Relaxed structures: P21/m ZrTe3(001) on Fm-3m NaCl(100)

2 cells of ZrTe3(001) on 3 of NaCl(100), with [010] along [011]; the film is strained by −0.5% and −1.2% in the plane and +0.7% along its normal. The learned potential PET-MAD placed the film on the substrate, for up to three pairs of terminations. DFT then relaxed up to 6 Å on each side of the interface, with the rest of the substrate held and the rest of the film rigid, and the same atoms of each slab alone.

The interface (21 Cl, 21 Na, 24 Te and 8 Zr atoms), relaxed in r2SCAN+rVV10:
74
Lattice="3.9255 0 0 0 11.7764 0 0 0 50.4" pbc="T T F"
Cl 1.966 1.96 6.681
Cl 1.966 5.886 6.681
Cl 1.966 9.811 6.681
Na 0.003 -0.001 6.787
Na 0.003 3.925 6.787
Na 0.003 7.85 6.787
Cl 0.003 -0.001 9.526
Na 1.974 1.968 9.495
Cl 0.003 3.925 9.526
Na 1.974 5.893 9.495
Cl 0.003 7.85 9.526
Na 1.974 9.819 9.495
Na 0 0 12.293
Cl 1.963 1.963 12.293
Na 0 3.925 12.293
Cl 1.963 5.888 12.293
Na 0 7.851 12.293
Cl 1.963 9.814 12.293
Cl 0 0 15.069
Na 1.963 1.963 15.069
Cl 0 3.925 15.069
Na 1.963 5.888 15.069
Cl 0 7.851 15.069
Na 1.963 9.814 15.069
Na 0 0 17.844
Cl 1.963 1.963 17.844
Na 0 3.925 17.844
Cl 1.963 5.888 17.844
Na 0 7.851 17.844
Cl 1.963 9.814 17.844
Cl 0.003 0.007 20.606
Na 1.966 1.968 20.642
Cl 0.003 3.93 20.625
Na 1.966 5.893 20.642
Cl 0.003 7.853 20.612
Na 1.966 9.819 20.631
Na 0.003 0.002 23.34
Cl 1.966 1.957 23.444
Na 0.003 3.928 23.371
Cl 1.966 5.902 23.446
Na 0.003 7.866 23.351
Cl 1.966 9.824 23.415
Te 0.001 2.862 26.789
Te 0 5.634 26.839
Te 0.001 8.749 26.77
Te 0 11.523 26.767
Zr 1.963 4.236 28.546
Zr 1.963 10.133 28.517
Te 1.964 1.295 29.662
Te 1.964 7.192 29.665
Te 0.001 4.237 30.745
Te 0 10.128 30.722
Zr 0.001 1.297 31.873
Zr 0.001 7.185 31.873
Te 1.959 2.68 33.609
Te 1.968 5.766 33.557
Te 1.959 8.568 33.609
Te 1.968 11.654 33.557
Te 3.923 4.236 36.95
Te 3.923 10.124 36.95
Te 0.004 1.13 37.023
Te 0.004 7.018 37.023
Zr 1.963 5.601 38.704
Zr 1.963 11.489 38.704
Te 1.964 2.667 39.848
Te 1.964 8.555 39.848
Te 0 5.605 40.914
Te 0 11.493 40.914
Zr 0.002 2.666 42.068
Zr 0.002 8.554 42.068
Te 1.969 1.254 43.76
Te 1.963 4.064 43.764
Te 1.969 7.143 43.76
Te 1.963 9.952 43.764

The strained slab of P21/m ZrTe3(001) alone (24 Te and 8 Zr atoms), relaxed in r2SCAN+rVV10:
32
Lattice="3.9255 0 0 0 11.7764 0 0 0 30.24" pbc="T T F"
Te 0.002 2.854 6.617
Te 0.001 5.623 6.631
Te 0.002 8.742 6.617
Te 0.001 11.512 6.631
Zr 1.964 4.234 8.371
Zr 1.964 10.122 8.371
Te 1.965 1.292 9.502
Te 1.964 7.181 9.502
Te 0.002 4.233 10.572
Te 0.001 10.121 10.573
Zr 0.002 1.291 11.712
Zr 0.002 7.179 11.712
Te 1.96 2.674 13.448
Te 1.969 5.76 13.396
Te 1.96 8.562 13.448
Te 1.969 11.648 13.396
Te 3.924 4.229 16.789
Te 3.924 10.118 16.789
Te 0.005 1.124 16.863
Te 0.005 7.012 16.863
Zr 1.964 5.595 18.543
Zr 1.964 11.483 18.543
Te 1.965 2.661 19.687
Te 1.965 8.549 19.687
Te 0.001 5.598 20.753
Te 0.001 11.487 20.753
Zr 0.003 2.66 21.907
Zr 0.003 8.548 21.907
Te 1.97 1.248 23.599
Te 1.964 4.058 23.604
Te 1.97 7.137 23.599
Te 1.964 9.946 23.604
